Relaxed point defects in SbIn6As4Te2K (P-4m2)

Each is one defect in a periodic cell, named by the atoms that it adds and removes. Nearby atoms may have rearranged, and its site needn't be the most stable one. Unless it was free, the lattice is the bulk crystal's, which may come from another functional.

K in place of one Te atom (As20In30K6Sb5Te9, charge -1), relaxed in r2SCAN:
70
Lattice="8.7751 -4.3875 0 4.3875 8.7751 0 4.3875 0 23.1186" pbc="T T T"
In 6.534 0.014 1.718
In 10.922 -0.027 1.735
In 6.545 4.405 1.711
In 10.934 4.376 1.71
In 2.155 0.007 1.76
As 6.506 -2.194 3.177
As 2.158 2.193 3.25
As 6.524 2.216 3.195
As 10.922 2.183 3.191
As 6.531 6.572 3.225
In 8.673 -2.19 4.704
In 8.727 2.215 4.704
In 4.325 6.514 4.739
In 4.378 2.209 4.782
In 8.724 6.618 4.75
As 13.103 4.357 6.137
As 8.74 0.026 6.166
As 8.702 4.4 6.231
As 4.219 0.008 6.256
As 4.194 4.383 6.302
In 6.507 -0.006 7.569
In 10.955 4.344 7.662
In 6.455 4.464 7.675
In 1.974 0.424 7.872
In 10.713 -0.407 7.986
Te 6.877 -2.165 9.4
Te 6.725 6.637 9.44
Te 6.462 2.167 9.452
Te 10.962 2.206 9.456
K 3.191 2.109 10.342
K 8.841 4.355 11.228
K 13.089 4.272 11.405
K 8.776 0.168 11.477
K 4.749 -0.495 11.622
K 4.716 4.833 11.599
Te 10.975 -2.172 13.558
Te 6.585 2.211 13.579
Te 10.995 2.182 13.619
Te 11.025 6.45 13.676
Te 6.639 6.67 13.689
In 8.82 -2.197 15.405
In 4.406 2.194 15.351
In 8.785 2.207 15.361
In 13.173 2.213 15.402
In 8.826 6.561 15.442
As 4.401 0.016 16.874
As 8.776 0.011 16.861
As 13.16 -0.006 16.859
As 8.772 4.365 16.904
As 13.176 4.394 16.903
In 6.587 0.009 18.385
In 10.967 0.003 18.37
In 6.564 4.381 18.387
In 10.973 4.385 18.401
In 15.37 4.384 18.391
As 10.955 -2.189 19.865
As 6.57 2.196 19.882
As 10.963 2.184 19.876
As 15.348 2.19 19.873
As 10.956 6.588 19.872
In 8.764 -2.181 21.392
In 13.142 -2.198 21.391
In 8.764 2.201 21.397
In 13.152 2.187 21.396
In 8.761 6.585 21.397
Sb 8.725 0.011 23.105
Sb 13.128 -0.009 23.101
Sb 8.733 4.394 23.101
Sb 13.13 4.39 23.086
Sb 17.528 4.389 23.104

K in place of one Te atom (As20In30K6Sb5Te9, charge +2, atomic moments summing to 0.6 μB), relaxed in r2SCAN:
70
Lattice="8.7751 -4.3875 0 4.3875 8.7751 0 4.3875 0 23.1186" pbc="T T T"
Sb 4.408 0.003 0.004
Sb 8.754 -0.014 0
In 2.209 -0.012 1.692
In 6.581 -0.022 1.737
In 10.952 -0.018 1.688
In 6.575 4.37 1.687
In 10.972 4.362 1.689
As 6.605 -2.237 3.227
As 2.174 2.177 3.212
As 6.553 2.193 3.221
As 10.923 2.171 3.195
As 6.628 6.565 3.193
In 4.396 6.509 4.586
In 8.787 -2.196 4.723
In 4.352 2.203 4.685
In 8.727 2.173 4.712
In 8.809 6.5 4.701
As 4.418 -0.039 6.209
As 13.094 4.313 6.211
As 4.42 4.384 6.235
As 8.746 -0.009 6.275
As 8.803 4.354 6.315
In 10.975 1.284 7.059
In 6.567 8 7.298
In 6.571 -0.026 7.771
In 6.583 4.293 7.759
In 10.976 4.384 7.888
K 11.022 -1.859 8.399
Te 6.135 2.151 9.528
Te 7.003 -2.169 9.558
Te 6.657 6.537 9.594
Te 10.903 2.18 9.745
K 8.795 4.383 11.749
K 4.475 -0.113 11.89
K 8.678 0.131 11.901
K 13.215 0.1 11.898
K 13.112 4.282 11.887
Te 10.967 -2.187 13.551
Te 6.58 2.237 13.699
Te 10.956 2.187 13.721
Te 6.596 6.586 13.701
Te 10.973 6.55 13.696
In 8.805 -2.19 15.416
In 4.358 2.193 15.416
In 8.763 2.207 15.484
In 13.165 2.191 15.472
In 8.788 6.567 15.476
As 4.378 0.009 16.911
As 8.78 -0.011 16.915
As 13.15 -0.017 16.918
As 13.18 4.402 16.913
As 8.773 4.39 16.957
In 6.578 -0.003 18.399
In 10.966 -0.002 18.417
In 6.566 4.376 18.421
In 10.987 4.394 18.415
In 15.358 4.385 18.418
As 10.968 -2.197 19.905
As 6.581 2.182 19.904
As 10.976 2.196 19.898
As 15.346 2.187 19.901
As 10.969 6.585 19.9
In 8.774 -2.189 21.399
In 13.16 -2.207 21.397
In 8.781 2.191 21.389
In 13.159 2.187 21.403
In 8.77 6.571 21.385
Sb 8.766 4.381 23.111
Sb 13.16 4.385 23.111
Sb 8.782 8.757 23.115

K in place of one As atom (As19In30K6Sb5Te10, charge +2), loosely relaxed in r2SCAN:
70
Lattice="8.7751 -4.3875 0 4.3875 8.7751 0 4.3875 0 23.1186" pbc="T T T"
Sb 4.299 -0.001 0.003
Sb 4.232 4.347 0.058
In 10.93 4.454 1.594
In 6.504 0.03 1.683
In 2.102 0.084 1.701
In 6.506 4.384 1.651
In 10.777 -0.189 1.77
As 10.782 2.204 3.04
As 6.487 -2.182 3.163
As 6.467 2.22 3.191
As 6.482 6.63 3.169
As 1.964 2.07 3.453
In 4.196 6.031 4.257
In 8.672 2.25 4.643
In 8.689 6.503 4.631
In 4.313 2.15 4.739
In 8.4 -2.406 4.996
As 9.132 0.007 5.976
As 4.745 -0.056 6.127
As 4.526 4.375 6.249
As 8.824 4.396 6.185
K 5.713 8.087 6.683
In 11.229 4.883 7.24
In 7.075 0.127 7.473
In 11.123 0.137 7.726
In 6.748 4.504 7.767
In 3.969 0.203 8.619
Te 11.224 2.6 9.091
Te 10.719 -2.275 9.214
Te 6.606 -1.921 9.34
Te 6.405 2.139 9.374
Te 6.804 6.677 9.598
K 8.82 4.373 11.604
K 8.69 0.002 11.75
K 13.049 0.033 11.66
K 13.161 4.393 11.687
K 4.334 -0.016 12.186
Te 10.899 2.195 13.604
Te 6.522 2.253 13.634
Te 10.915 6.53 13.645
Te 10.89 -2.155 13.655
Te 6.497 6.53 13.673
In 8.706 -2.199 15.434
In 4.325 2.232 15.424
In 8.717 2.19 15.401
In 13.074 2.192 15.414
In 8.709 6.543 15.43
As 4.312 0.002 16.872
As 8.684 0.002 16.9
As 13.075 0.014 16.921
As 8.712 4.364 16.915
As 13.083 4.378 16.904
In 6.485 -0.007 18.391
In 10.872 0.005 18.394
In 6.509 4.383 18.387
In 10.903 4.378 18.409
In 15.286 4.386 18.372
As 10.861 -2.196 19.87
As 6.508 2.192 19.881
As 10.891 2.186 19.909
As 15.283 2.193 19.878
As 10.857 6.57 19.899
In 13.066 -2.201 21.328
In 8.668 -2.181 21.37
In 8.694 2.19 21.395
In 13.101 2.179 21.375
In 8.665 6.533 21.41
Sb 13.063 -0.035 23.085
Sb 13.08 4.39 23.077
Sb 17.513 4.393 23.055

K in place of one As atom (As19In30K6Sb5Te10, charge +4), loosely relaxed in r2SCAN:
70
Lattice="8.7751 -4.3875 0 4.3875 8.7751 0 4.3875 0 23.1186" pbc="T T T"
In 2.157 -0.072 1.486
In 6.556 0.025 1.545
In 10.956 0.011 1.488
In 10.962 4.383 1.502
In 6.623 4.338 1.633
As 6.544 -2.209 3.049
As 2.235 2.141 2.97
As 10.853 2.213 3.043
As 6.593 2.137 3.148
As 6.671 6.597 3.119
In 8.809 -1.775 4.192
In 4.349 6.21 4.167
In 4.348 2.13 4.518
In 8.755 2.13 4.664
In 8.852 6.618 4.656
As 4.217 4.324 5.96
As 8.722 4.387 6.05
As 4.535 0.03 6.111
As 8.958 -0.084 6.216
In 6.404 4.462 7.257
In 6.747 0.117 7.552
K 12.955 5.172 7.621
In 11.123 -0.072 7.775
In 3.451 -0.392 8.438
In 9.407 3.999 8.535
Te 6.877 2.414 9.249
Te 11.49 2.36 9.258
Te 5.928 -1.926 9.449
Te 6.28 6.315 9.381
Te 11.237 -2.316 9.55
K 8.741 0.017 11.88
K 13.143 -0.029 11.932
K 13.161 4.393 12.017
K 8.719 4.432 12.15
K 4.383 0.041 12.16
Te 10.938 2.181 13.64
Te 10.924 -2.149 13.684
Te 6.562 2.204 13.674
Te 6.546 6.599 13.674
Te 10.973 6.596 13.677
In 4.353 2.211 15.438
In 8.765 2.172 15.433
In 13.117 2.19 15.427
In 8.76 6.583 15.438
In 8.754 -2.194 15.464
As 4.365 0.006 16.88
As 8.748 0 16.906
As 13.131 0.006 16.893
As 8.751 4.379 16.873
As 13.138 4.374 16.89
In 6.558 4.381 18.337
In 10.941 4.379 18.339
In 15.337 4.367 18.343
In 6.552 0.006 18.354
In 10.942 0 18.36
As 10.946 -2.21 19.813
As 6.567 2.2 19.832
As 10.938 2.195 19.832
As 15.332 2.175 19.826
As 10.945 6.574 19.809
In 8.751 -2.206 21.261
In 13.138 -2.206 21.263
In 8.752 2.198 21.302
In 13.134 2.189 21.277
In 8.757 6.536 21.262
Sb 8.766 -0.019 22.987
Sb 13.126 -0.016 22.984
Sb 8.825 4.384 23.043
Sb 13.132 4.388 22.996
Sb 8.748 8.741 22.957

K in place of one As atom (As19In30K6Sb5Te10, charge -2), relaxed in r2SCAN:
70
Lattice="8.7751 -4.3875 0 4.3875 8.7751 0 4.3875 0 23.1186" pbc="T T T"
Sb 8.765 -0.049 0.009
Sb 4.322 4.359 0.013
Sb 4.371 8.734 0.022
Sb 4.371 0.009 0.081
In 6.627 4.374 1.67
In 6.609 -0.147 1.817
In 2.138 0.008 1.831
In 10.975 4.394 1.839
In 10.881 -0.094 1.865
As 6.597 2.135 3.184
As 10.899 2.204 3.306
As 6.575 6.554 3.267
As 6.781 -2.265 3.432
As 1.973 2.096 3.484
In 4.346 4.973 3.759
In 4.385 1.96 4.702
In 8.715 2.181 4.748
In 8.815 6.551 4.656
In 8.752 -2.553 5.537
K 13.177 2.843 6.138
As 8.671 4.407 6.21
As 4.48 -0.093 6.305
As 8.783 0.012 6.311
As 4.33 4.109 6.349
In 10.988 5.044 7.385
In 2.132 0.611 7.459
In 6.538 4.494 7.727
In 6.632 0.179 7.81
In 10.935 0.195 7.811
Te 11.076 2.641 9.186
Te 6.515 6.896 9.236
Te 6.543 -1.984 9.638
Te 6.621 2.356 9.606
Te 11 -1.923 9.683
K 4.321 0.148 11.424
K 13.201 0.274 11.36
K 8.783 4.548 11.362
K 13.176 4.528 11.42
K 8.791 0.156 11.537
Te 10.981 -2.115 13.643
Te 6.59 2.282 13.634
Te 10.978 2.282 13.591
Te 6.61 6.651 13.602
Te 10.981 6.657 13.641
In 8.789 -2.171 15.397
In 4.4 2.21 15.394
In 8.788 2.222 15.382
In 13.178 2.215 15.358
In 8.79 6.598 15.395
As 4.388 0.016 16.896
As 8.792 0.027 16.889
As 13.182 0.025 16.875
As 8.789 4.403 16.901
As 13.168 4.398 16.88
In 6.591 0.009 18.391
In 10.995 0.015 18.389
In 6.589 4.388 18.406
In 10.988 4.394 18.412
In 15.351 4.403 18.401
As 10.97 -2.174 19.894
As 6.588 2.187 19.902
As 11.004 2.191 19.902
As 15.36 2.201 19.886
As 10.981 6.594 19.895
In 13.164 -2.239 21.423
In 8.775 -2.149 21.435
In 8.802 2.182 21.421
In 13.191 2.173 21.437
In 8.774 6.542 21.414
Sb 13.234 4.395 23.101

K in place of one As atom (As19In30K6Sb5Te10, charge -4), loosely relaxed in r2SCAN:
70
Lattice="8.7751 -4.3875 0 4.3875 8.7751 0 4.3875 0 23.1186" pbc="T T T"
Sb 8.676 -0.079 0.059
Sb 4.35 0.132 0.088
Sb 4.604 4.416 0.072
Sb 13.052 4.42 0.062
Sb 8.64 4.551 0.186
In 10.981 1.624 0.584
In 6.57 7.088 0.684
K 2.187 2.312 1.633
In 6.524 -0.061 1.867
In 10.873 4.508 1.979
In 6.571 4.111 2.189
As 10.968 2.152 3.305
As 6.519 6.535 3.356
As 6.643 -2.129 3.495
As 6.486 1.932 3.599
In 9.245 -2.122 4.596
In 3.85 2.006 4.598
In 8.738 6.57 4.82
In 8.82 2.101 4.851
In 4.329 6.558 4.873
As 4.338 4.266 6.238
As 8.753 4.344 6.32
As 13.161 4.433 6.264
As 8.775 -0.069 6.383
As 4.344 -0.039 6.379
In 6.507 4.341 7.732
In 10.985 4.368 7.747
In 2.138 -0.081 7.805
In 6.559 -0.025 7.804
In 10.988 -0.009 7.798
Te 6.587 -2.256 9.615
Te 10.965 -2.234 9.61
Te 6.539 2.2 9.617
Te 10.974 2.187 9.606
Te 6.55 6.505 9.609
K 4.39 -0.025 11.461
K 8.778 -0.015 11.462
K 13.14 -0.017 11.541
K 8.777 4.361 11.471
K 13.184 4.373 11.51
Te 10.961 2.212 13.635
Te 6.634 6.609 13.62
Te 10.991 6.589 13.624
Te 11.007 -2.193 13.655
Te 6.622 2.199 13.666
In 8.796 -2.139 15.399
In 4.422 2.171 15.432
In 13.188 2.236 15.366
In 8.814 6.598 15.412
In 8.801 2.258 15.453
As 13.206 0.03 16.835
As 4.444 -0.017 16.933
As 8.802 0.043 16.899
As 13.163 4.429 16.857
As 8.787 4.451 16.95
In 11.03 0.054 18.342
In 15.354 4.332 18.369
In 6.551 4.44 18.438
In 11.012 4.497 18.44
In 6.645 0.013 18.473
As 11.101 -2.184 19.729
As 10.982 2.244 19.82
As 6.628 2.24 19.92
As 15.216 2.215 19.948
As 11.119 6.639 20.006
In 13.165 -2.215 21.384
In 8.868 2.281 21.405
In 8.753 6.615 21.354
In 9.073 -2.079 21.461
In 13.013 2.268 21.594

K in place of one As atom (As19In30K6Sb5Te10, charge +1, atomic moments summing to 0.6 μB), relaxed in r2SCAN:
70
Lattice="8.7751 -4.3875 0 4.3875 8.7751 0 4.3875 0 23.1186" pbc="T T T"
Sb 4.309 0.002 -0.001
Sb 4.248 4.357 0.052
In 10.928 4.459 1.623
In 6.523 0.038 1.683
In 2.109 0.101 1.704
In 6.515 4.402 1.673
In 10.8 -0.166 1.781
As 10.812 2.21 3.069
As 6.497 -2.162 3.167
As 6.46 2.226 3.187
As 6.509 6.653 3.172
As 1.982 2.092 3.444
In 4.238 6.062 4.298
In 8.667 2.251 4.64
In 8.713 6.606 4.668
In 4.322 2.134 4.773
In 8.422 -2.434 4.997
As 9.034 0.011 5.976
As 8.804 4.429 6.126
As 4.598 -0.019 6.261
As 4.53 4.373 6.253
K 5.713 8.111 6.859
In 11.2 4.852 7.205
In 6.973 0.093 7.504
In 11.071 0.149 7.66
In 6.776 4.489 7.786
In 3.964 0.253 8.902
Te 11.222 2.595 9.033
Te 10.643 -2.122 9.241
Te 6.601 -2.037 9.314
Te 6.536 2.178 9.389
Te 6.72 6.539 9.663
K 13.054 0 11.47
K 8.837 4.35 11.491
K 8.693 -0.02 11.627
K 13.183 4.383 11.57
K 4.351 -0.06 12.246
Te 10.892 -2.163 13.644
Te 6.526 2.246 13.629
Te 10.906 2.176 13.584
Te 10.925 6.499 13.649
Te 6.495 6.505 13.676
In 8.716 -2.206 15.422
In 4.325 2.236 15.407
In 8.724 2.183 15.376
In 13.073 2.189 15.398
In 8.707 6.528 15.422
As 4.317 -0.001 16.855
As 8.688 -0.001 16.886
As 13.073 0.014 16.915
As 8.716 4.351 16.91
As 13.086 4.373 16.897
In 6.489 -0.006 18.378
In 10.873 0.003 18.389
In 6.509 4.378 18.382
In 10.906 4.378 18.404
In 15.291 4.38 18.363
As 10.866 -2.2 19.864
As 6.512 2.189 19.878
As 10.896 2.186 19.903
As 15.29 2.192 19.871
As 10.864 6.573 19.891
In 13.07 -2.201 21.332
In 8.674 -2.179 21.372
In 8.701 2.193 21.398
In 13.107 2.185 21.376
In 8.674 6.541 21.409
Sb 13.086 -0.027 23.079
Sb 13.086 4.393 23.08
Sb 17.509 4.397 23.06

K in place of one As atom (As19In30K6Sb5Te10, charge +3, atomic moments summing to 0.6 μB), loosely relaxed in r2SCAN:
70
Lattice="8.7751 -4.3875 0 4.3875 8.7751 0 4.3875 0 23.1186" pbc="T T T"
In 2.175 -0.072 1.518
In 10.96 0.004 1.498
In 10.993 4.394 1.493
In 6.578 0.034 1.584
In 6.639 4.356 1.634
As 2.217 2.144 2.986
As 10.863 2.225 3.023
As 6.544 -2.219 3.055
As 6.686 6.594 3.147
As 6.611 2.172 3.154
In 8.79 -1.75 4.226
In 4.348 6.18 4.161
In 4.349 2.141 4.516
In 8.778 2.217 4.685
In 8.868 6.575 4.712
As 4.287 4.324 5.97
As 4.632 0.039 6.062
As 9.018 -0.022 6.164
As 8.944 4.385 6.188
In 6.518 4.496 7.23
In 6.829 0.181 7.529
K 12.743 4.724 7.705
In 11.146 -0.138 7.764
In 3.565 -0.381 8.394
In 9.269 4.054 8.865
Te 6.048 6.58 9.059
Te 6.686 2.442 9.224
Te 11.137 -2.403 9.464
Te 6.035 -1.755 9.452
Te 11.029 1.955 9.604
K 8.723 0.033 11.696
K 4.427 4.336 11.779
K 13.147 4.376 11.936
K 4.357 0.062 12.075
K 8.727 4.413 12.246
Te 10.926 -2.133 13.654
Te 10.955 2.15 13.668
Te 6.562 2.18 13.677
Te 6.543 6.612 13.665
Te 10.975 6.621 13.667
In 8.765 -2.185 15.437
In 4.343 2.22 15.416
In 8.769 2.16 15.434
In 13.128 2.193 15.433
In 8.761 6.608 15.425
As 4.365 0.023 16.879
As 8.754 -0.007 16.91
As 13.143 0.005 16.893
As 8.761 4.39 16.853
As 13.147 4.388 16.881
In 6.576 4.384 18.329
In 10.948 4.387 18.331
In 15.337 4.375 18.345
In 6.554 0.009 18.354
In 10.954 0.002 18.36
As 10.956 -2.204 19.817
As 6.584 2.206 19.83
As 10.945 2.203 19.826
As 15.337 2.178 19.821
As 10.955 6.578 19.81
In 8.762 -2.189 21.274
In 13.155 -2.193 21.264
In 8.767 2.201 21.313
In 13.14 2.197 21.281
In 8.762 6.542 21.264
Sb 8.786 -0.009 23.009
Sb 13.13 -0.007 22.987
Sb 8.832 4.392 23.044
Sb 13.15 4.397 22.993
Sb 8.785 8.749 22.951

K in place of one As atom (As19In30K6Sb5Te10, charge -1, atomic moments summing to 0.5 μB), relaxed in r2SCAN:
70
Lattice="8.7751 -4.3875 0 4.3875 8.7751 0 4.3875 0 23.1186" pbc="T T T"
Sb 4.372 -0.018 0.088
Sb 4.322 4.344 0.052
In 6.659 4.373 1.635
In 6.606 -0.132 1.81
In 10.84 -0.135 1.821
In 2.121 0.027 1.787
In 11.015 4.41 1.825
As 6.589 2.16 3.175
As 6.589 6.557 3.218
As 10.901 2.161 3.255
As 6.773 -2.256 3.43
As 1.976 2.091 3.461
In 4.368 5.17 3.857
In 4.378 1.947 4.669
In 8.81 6.532 4.673
In 8.717 2.148 4.751
In 8.748 -2.548 5.536
As 8.7 4.383 6.187
As 4.483 -0.092 6.281
As 8.779 0.007 6.31
K 13.211 2.846 6.324
As 4.344 4.092 6.309
In 2.155 0.656 7.448
In 10.991 5.042 7.399
In 6.577 4.497 7.711
In 6.622 0.179 7.805
In 10.933 0.218 7.797
Te 11.072 2.651 9.186
Te 6.532 6.903 9.201
Te 6.533 -1.978 9.624
Te 6.608 2.37 9.574
Te 11.026 -1.895 9.659
K 13.218 0.272 11.413
K 8.788 4.534 11.425
K 4.323 0.139 11.475
K 13.19 4.533 11.462
K 8.792 0.152 11.572
Te 10.974 -2.113 13.647
Te 6.579 2.28 13.633
Te 10.974 2.275 13.595
Te 6.603 6.656 13.601
Te 10.981 6.653 13.646
In 8.785 -2.177 15.405
In 4.392 2.212 15.398
In 8.779 2.213 15.38
In 13.173 2.21 15.361
In 8.785 6.599 15.393
As 4.39 0.014 16.898
As 8.776 0.023 16.895
As 13.172 0.025 16.885
As 8.787 4.399 16.892
As 13.16 4.39 16.887
In 6.582 0 18.404
In 10.978 0.019 18.388
In 6.591 4.379 18.392
In 10.976 4.389 18.409
In 15.35 4.395 18.39
As 10.955 -2.179 19.881
As 6.593 2.187 19.906
As 10.984 2.195 19.915
As 15.364 2.188 19.878
As 10.963 6.576 19.914
In 8.772 -2.168 21.426
In 13.152 -2.232 21.386
In 8.792 2.162 21.442
In 13.192 2.171 21.41
In 8.756 6.527 21.427
Sb 13.125 -0.049 23.102
Sb 13.268 4.377 23.101
Sb 8.757 8.743 23.113

K in place of one As atom (As19In30K6Sb5Te10, charge -3, atomic moments summing to 0.6 μB), relaxed in r2SCAN:
70
Lattice="8.7751 -4.3875 0 4.3875 8.7751 0 4.3875 0 23.1186" pbc="T T T"
Sb 4.589 4.423 0.05
Sb 8.705 -4.327 0.064
Sb 8.689 -0.066 0.05
Sb 4.346 0.132 0.081
Sb 8.642 4.542 0.164
In 10.985 1.601 0.604
In 6.579 7.088 0.688
K 2.198 2.315 1.679
In 6.529 -0.059 1.847
In 10.892 4.488 1.926
In 6.556 4.12 2.148
As 10.93 2.156 3.304
As 6.548 6.53 3.355
As 6.711 -2.152 3.455
As 6.397 1.947 3.575
In 9.239 -2.198 4.706
In 3.835 2.074 4.743
In 8.759 2.105 4.839
In 4.33 6.55 4.843
In 8.785 6.559 4.807
As 4.344 4.305 6.283
As 8.754 4.342 6.31
As 13.161 4.388 6.297
As 4.333 -0.053 6.364
As 8.789 -0.072 6.358
In 2.146 -0.094 7.827
In 6.564 -0.036 7.776
In 10.978 0.002 7.82
In 6.534 4.342 7.754
In 10.965 4.359 7.762
Te 6.568 -2.242 9.584
Te 10.96 -2.234 9.598
Te 6.559 2.168 9.583
Te 10.968 2.193 9.613
Te 6.552 6.495 9.619
K 4.389 -0.016 11.499
K 8.781 -0.019 11.501
K 8.776 4.363 11.512
K 13.177 4.378 11.53
K 4.376 4.363 11.553
Te 11.006 -2.19 13.647
Te 10.968 2.209 13.641
Te 6.62 6.604 13.629
Te 10.992 6.589 13.622
Te 6.617 2.2 13.657
In 8.798 -2.143 15.394
In 4.419 2.18 15.424
In 13.184 2.231 15.377
In 8.798 2.258 15.443
In 8.81 6.601 15.406
As 13.204 0.028 16.845
As 4.443 -0.007 16.923
As 8.801 0.043 16.89
As 13.167 4.428 16.858
As 8.792 4.45 16.941
In 11.023 0.054 18.341
In 15.359 4.344 18.359
In 6.564 4.443 18.428
In 11.012 4.495 18.429
In 6.644 0.02 18.452
As 11.08 -2.181 19.739
As 10.991 2.247 19.816
As 6.629 2.242 19.906
As 15.241 2.222 19.935
As 11.101 6.646 19.984
In 13.165 -2.204 21.37
In 8.864 2.276 21.389
In 8.758 6.644 21.361
In 9.043 -2.079 21.451
In 13.033 2.269 21.565

K in place of one Sb atom (As20In30K6Sb4Te10, charge +2), relaxed in r2SCAN:
70
Lattice="8.7751 -4.3875 0 4.3875 8.7751 0 4.3875 0 23.1186" pbc="T T T"
K 8.791 -4.247 1.248
In 6.612 -0.009 1.576
In 10.974 -0.009 1.552
In 6.554 4.389 1.573
In 3.042 -0.015 2.231
In 10.142 4.371 2.219
As 6.585 2.191 3.119
As 10.936 2.105 3.246
As 2.236 2.262 3.246
As 6.55 -2.139 3.257
As 6.619 6.507 3.261
In 8.785 -2.219 4.783
In 8.705 2.135 4.752
In 4.466 2.242 4.756
In 4.383 6.599 4.778
In 8.778 6.57 4.89
As 8.756 -0.027 6.244
As 4.419 4.406 6.243
As 4.398 0.043 6.251
As 8.779 4.327 6.255
As 13.17 4.382 6.251
In 10.976 -0.006 7.727
In 2.21 0.014 7.758
In 6.58 -0.014 7.773
In 6.595 4.388 7.772
In 10.969 4.361 7.76
Te 6.567 -2.216 9.485
Te 10.962 -2.182 9.48
Te 6.582 2.187 9.497
Te 10.979 2.169 9.479
Te 6.589 6.593 9.484
K 4.377 0.006 11.596
K 8.754 -0.006 11.6
K 4.392 4.38 11.598
K 8.756 4.38 11.603
K 13.163 4.383 11.597
Te 10.984 -2.198 13.598
Te 6.564 2.195 13.634
Te 10.962 2.187 13.56
Te 6.586 6.583 13.635
Te 10.941 6.586 13.599
In 8.768 -2.191 15.308
In 8.789 2.225 15.332
In 13.132 2.167 15.331
In 4.369 2.175 15.394
In 8.778 6.606 15.394
As 8.826 0.008 16.784
As 13.095 4.384 16.784
As 4.38 0.003 16.92
As 13.145 0.004 16.863
As 8.781 4.389 16.863
In 6.682 0.024 18.279
In 10.956 0.009 18.344
In 6.577 4.391 18.318
In 10.969 4.389 18.348
In 15.242 4.358 18.275
As 10.933 -2.23 19.79
As 6.597 2.194 19.823
As 15.342 2.198 19.829
As 10.982 6.622 19.805
As 10.966 2.196 19.875
In 13.146 -2.835 21.153
In 8.776 7.254 21.187
In 8.769 -2.187 21.296
In 13.179 1.896 21.324
In 8.756 2.505 21.326
Sb 13.167 -0.457 22.97
Sb 8.744 0.133 22.955
Sb 13.197 4.264 22.952
Sb 8.772 4.852 22.972

K in place of one Sb atom (As20In30K6Sb4Te10, charge +4), relaxed in r2SCAN:
70
Lattice="8.7751 -4.3875 0 4.3875 8.7751 0 4.3875 0 23.1186" pbc="T T T"
Sb 8.662 -0.173 0.046
Sb 8.863 4.33 0.022
Sb 4.403 4.56 0.054
In 6.368 0.011 1.72
In 10.905 -0.005 1.709
In 6.62 4.359 1.776
In 2.443 0 2.151
In 10.488 4.372 2.324
As 6.539 2.169 3.247
As 2.145 2.277 3.33
As 6.534 6.505 3.34
As 6.525 -2.089 3.354
As 10.922 2.069 3.374
In 4.387 2.223 4.834
In 8.738 -2.186 4.881
In 8.673 2.131 4.863
In 4.351 6.57 4.898
In 8.717 6.601 4.926
As 4.333 0.043 6.313
As 8.716 -0.018 6.349
As 4.358 4.378 6.327
As 8.724 4.354 6.285
As 13.115 4.391 6.299
In 2.141 0.013 7.817
In 6.515 -0.004 7.834
In 10.931 -0.005 7.821
In 6.554 4.38 7.823
In 10.914 4.381 7.8
Te 6.545 -2.21 9.527
Te 10.939 -2.195 9.543
Te 6.561 2.193 9.545
Te 10.956 2.197 9.523
Te 6.567 6.585 9.523
K 4.386 0.002 11.548
K 8.775 0.01 11.541
K 4.395 4.387 11.533
K 8.777 4.381 11.543
K 13.174 4.379 11.542
Te 10.997 -2.197 13.587
Te 6.597 2.202 13.61
Te 11.003 2.192 13.577
Te 6.628 6.568 13.592
Te 11.023 6.597 13.582
In 8.815 -2.19 15.309
In 4.399 2.214 15.314
In 8.81 2.209 15.295
In 13.197 2.177 15.286
In 8.834 6.591 15.288
As 4.42 0.005 16.804
As 8.811 0.015 16.798
As 13.147 0.009 16.829
As 8.873 4.407 16.794
As 13.225 4.368 16.784
In 6.635 4.43 18.143
In 6.61 0.016 18.218
In 15.402 4.379 18.241
In 10.95 0.056 18.301
In 11.072 4.311 18.253
As 6.759 2.247 19.714
As 11.156 6.567 19.724
As 10.942 -2.202 19.805
As 15.336 2.182 19.806
As 11.008 2.2 19.896
In 13.272 -1.597 20.794
In 8.898 6.001 20.805
In 8.809 -2.202 21.427
In 13.178 2.08 21.423
In 8.822 2.32 21.408
K 16.705 4.403 22.438
Sb 8.535 0.057 23.062

K in place of one Sb atom (As20In30K6Sb4Te10, charge -2), loosely relaxed in r2SCAN:
70
Lattice="8.7751 -4.3875 0 4.3875 8.7751 0 4.3875 0 23.1186" pbc="T T T"
Sb 8.792 4.276 0.001
K 1.33 -0.045 0.834
In 11.316 4.452 1.386
In 6.794 -0.094 1.604
In 11.025 0.047 1.703
In 6.572 4.404 1.719
In 3.873 0.028 2.773
As 10.871 2.292 3.111
As 6.521 -2.25 3.179
As 6.479 2.146 3.16
As 2.16 2.253 3.216
As 6.538 6.576 3.237
In 8.711 2.197 4.632
In 4.28 6.57 4.627
In 8.712 -2.154 4.662
In 4.305 2.324 4.817
In 8.74 6.5 4.778
As 4.318 0.02 6.248
As 8.674 0.031 6.207
As 13.107 4.391 6.164
As 8.727 4.323 6.272
As 4.328 4.488 6.307
In 2.108 0.014 7.7
In 6.504 0.015 7.735
In 10.851 0.015 7.711
In 10.954 4.377 7.699
In 6.54 4.414 7.762
Te 6.513 -2.208 9.491
Te 10.867 -2.179 9.492
Te 6.505 2.21 9.536
Te 10.905 2.201 9.504
Te 6.515 6.618 9.525
K 4.322 0 11.517
K 8.707 -0.001 11.527
K 13.099 -0.006 11.512
K 8.709 4.388 11.522
K 13.098 4.383 11.549
Te 10.945 -2.199 13.59
Te 6.54 2.191 13.629
Te 10.915 2.183 13.585
Te 6.549 6.571 13.634
Te 10.898 6.587 13.596
In 8.729 -2.172 15.331
In 4.339 2.164 15.404
In 8.745 2.222 15.388
In 13.1 2.155 15.368
In 8.738 6.585 15.423
As 8.771 0.004 16.834
As 13.073 4.394 16.777
As 4.367 -0.008 16.92
As 13.111 -0.023 16.881
As 8.733 4.385 16.908
In 15.231 4.355 18.294
In 6.631 0.025 18.393
In 10.925 -0.02 18.405
In 6.524 4.338 18.418
In 10.959 4.414 18.392
As 10.833 -2.268 19.817
As 15.197 2.193 19.828
As 6.494 2.169 19.947
As 10.924 2.205 19.851
As 10.901 6.613 19.868
In 8.601 7.189 21.237
In 12.951 -2.931 21.302
In 8.685 -2.244 21.412
In 13.06 2.008 21.439
In 8.748 2.428 21.409
Sb 13.31 -0.437 22.946
Sb 8.904 0.089 22.974
Sb 8.792 4.813 23.024
